Relaxed surfaces of GaNi2Si3 (R-3m)

Miller indices refer to the conventional cell with roughly a = 3.9 Å, c = 37.9 Å. A slab's termination, or an adsorbate's site, needn't be the most stable one. Unless it was free, the lattice is the bulk crystal's, which may come from another functional.

A (0001) slab (2 Ga, 4 Ni and 6 Si atoms), relaxed in RPBE:
12
Lattice="3.8913 0 0 -1.9457 3.37 0 0 0 25.3008" pbc="T T F"
Ga 0 0 6.956
Ni 0 2.247 7.943
Si 1.946 1.123 8.64
Si 0 2.247 10.22
Ni 1.946 1.123 11.073
Si 0 0 11.863
Si 1.946 1.123 13.438
Ni 0 0 14.228
Si 0 2.247 15.08
Si 0 0 16.661
Ni 0 2.247 17.358
Ga 1.946 1.123 18.345

A (0001) slab with H added as an adsorbate (6 Ga, 1 H, 12 Ni and 18 Si atoms), relaxed in RPBE with the first 24 atoms held:
37
Lattice="0 6.74 0 -5.837 3.37 0 0 0 25.3008" pbc="T T F"
Ga 0 0 5.706
Ga -1.946 3.37 5.706
Ga -3.891 6.74 5.706
Ni -3.891 2.247 6.693
Ni 0 2.247 6.693
Ni -1.946 5.617 6.693
Si -1.946 1.123 7.39
Si -3.891 4.493 7.39
Si 0 4.493 7.39
Si -3.891 2.247 8.97
Si 0 2.247 8.97
Si -1.946 5.617 8.97
Ni -1.946 1.123 9.823
Ni -3.891 4.493 9.823
Ni 0 4.493 9.823
Si 0 0 10.613
Si -1.946 3.37 10.613
Si -3.891 6.74 10.613
Si -1.946 1.123 12.188
Si -3.891 4.493 12.188
Si 0 4.493 12.188
Ni 0 0 12.978
Ni -1.946 3.37 12.978
Ni -3.891 6.74 12.978
Si -5.835 5.615 13.839
Si -1.945 5.62 13.802
Si -3.893 8.984 13.802
Si -0.013 0.017 15.371
Si -1.94 3.367 15.389
Si -3.913 6.743 15.371
Ni -3.914 2.27 16.098
Ni -1.977 5.625 16.098
Ni -0.007 2.251 16.194
Ga -0.019 4.561 17.013
Ga -2.014 7.846 17.013
Ga -3.829 4.457 17.098
H -5.366 5.345 17.7

A (0001) slab with H added as an adsorbate (6 Ga, 1 H, 12 Ni and 18 Si atoms), relaxed in RPBE with the first 24 atoms held:
37
Lattice="0 6.74 0 -5.837 3.37 0 0 0 25.3008" pbc="T T F"
Ga 0 0 5.706
Ga -1.946 3.37 5.706
Ga -3.891 6.74 5.706
Ni -3.891 2.247 6.693
Ni 0 2.247 6.693
Ni -1.946 5.617 6.693
Si -1.946 1.123 7.39
Si -3.891 4.493 7.39
Si 0 4.493 7.39
Si -3.891 2.247 8.97
Si 0 2.247 8.97
Si -1.946 5.617 8.97
Ni -1.946 1.123 9.823
Ni -3.891 4.493 9.823
Ni 0 4.493 9.823
Si 0 0 10.613
Si -1.946 3.37 10.613
Si -3.891 6.74 10.613
Si -1.946 1.123 12.188
Si -3.891 4.493 12.188
Si 0 4.493 12.188
Ni 0 0 12.978
Ni -1.946 3.37 12.978
Ni -3.891 6.74 12.978
Si -3.891 2.252 13.766
Si -5.832 5.614 13.766
Si -1.95 5.614 13.767
Si -5.809 3.386 15.436
Si -1.976 3.386 15.436
Si -3.893 6.706 15.436
Ni -0.015 2.254 16.024
Ni -1.934 5.624 16.025
Ni -3.893 8.97 16.024
Ga -0.001 4.493 17.029
Ga -1.947 7.862 17.029
Ga -3.892 4.493 17.09
H -3.896 4.49 18.665

A (0001) slab with CO added as an adsorbate (1 C, 6 Ga, 12 Ni, 1 O and 18 Si atoms), relaxed in RPBE with the first 24 atoms held:
38
Lattice="0 6.74 0 -5.837 3.37 0 0 0 25.3008" pbc="T T F"
Ga 0 0 5.706
Ga -1.946 3.37 5.706
Ga -3.891 6.74 5.706
Ni -3.891 2.247 6.693
Ni 0 2.247 6.693
Ni -1.946 5.617 6.693
Si -1.946 1.123 7.39
Si -3.891 4.493 7.39
Si 0 4.493 7.39
Si -3.891 2.247 8.97
Si 0 2.247 8.97
Si -1.946 5.617 8.97
Ni -1.946 1.123 9.823
Ni -3.891 4.493 9.823
Ni 0 4.493 9.823
Si 0 0 10.613
Si -1.946 3.37 10.613
Si -3.891 6.74 10.613
Si -1.946 1.123 12.188
Si -3.891 4.493 12.188
Si 0 4.493 12.188
Ni 0 0 12.978
Ni -1.946 3.37 12.978
Ni -3.891 6.74 12.978
Si -3.891 2.247 13.783
Si -1.946 5.617 13.783
Si 0 2.247 13.898
Si 0 0.045 15.373
Si -1.906 3.347 15.373
Si -3.931 6.717 15.373
Ni -3.891 2.247 16.054
Ni -1.946 5.617 16.054
Ni 0 2.247 16.406
Ga -3.729 4.399 17.083
Ga 0 4.681 17.083
Ga -2.108 7.77 17.082
C 0 2.247 18.209
O 0 2.247 19.382

A (0001) slab with CO added as an adsorbate (1 C, 6 Ga, 12 Ni, 1 O and 18 Si atoms), relaxed in RPBE with the first 24 atoms held:
38
Lattice="0 6.74 0 -5.837 3.37 0 0 0 25.3008" pbc="T T F"
Ga 0 0 5.706
Ga -1.946 3.37 5.706
Ga -3.891 6.74 5.706
Ni -3.891 2.247 6.693
Ni 0 2.247 6.693
Ni -1.946 5.617 6.693
Si -1.946 1.123 7.39
Si -3.891 4.493 7.39
Si 0 4.493 7.39
Si -3.891 2.247 8.97
Si 0 2.247 8.97
Si -1.946 5.617 8.97
Ni -1.946 1.123 9.823
Ni -3.891 4.493 9.823
Ni 0 4.493 9.823
Si 0 0 10.613
Si -1.946 3.37 10.613
Si -3.891 6.74 10.613
Si -1.946 1.123 12.188
Si -3.891 4.493 12.188
Si 0 4.493 12.188
Ni 0 0 12.978
Ni -1.946 3.37 12.978
Ni -3.891 6.74 12.978
Si -3.891 2.247 13.806
Si 0 2.247 13.806
Si -1.946 5.617 13.805
Si 0 0 15.413
Si -1.946 3.37 15.413
Si -3.891 6.741 15.413
Ni -3.891 2.247 16.085
Ni 0 2.247 16.084
Ni -1.945 5.617 16.083
Ga -1.946 1.123 17.058
Ga -3.891 4.495 17.057
Ga 0 4.494 17.059
C -4.008 4.635 21.474
O -4.533 3.807 22.055
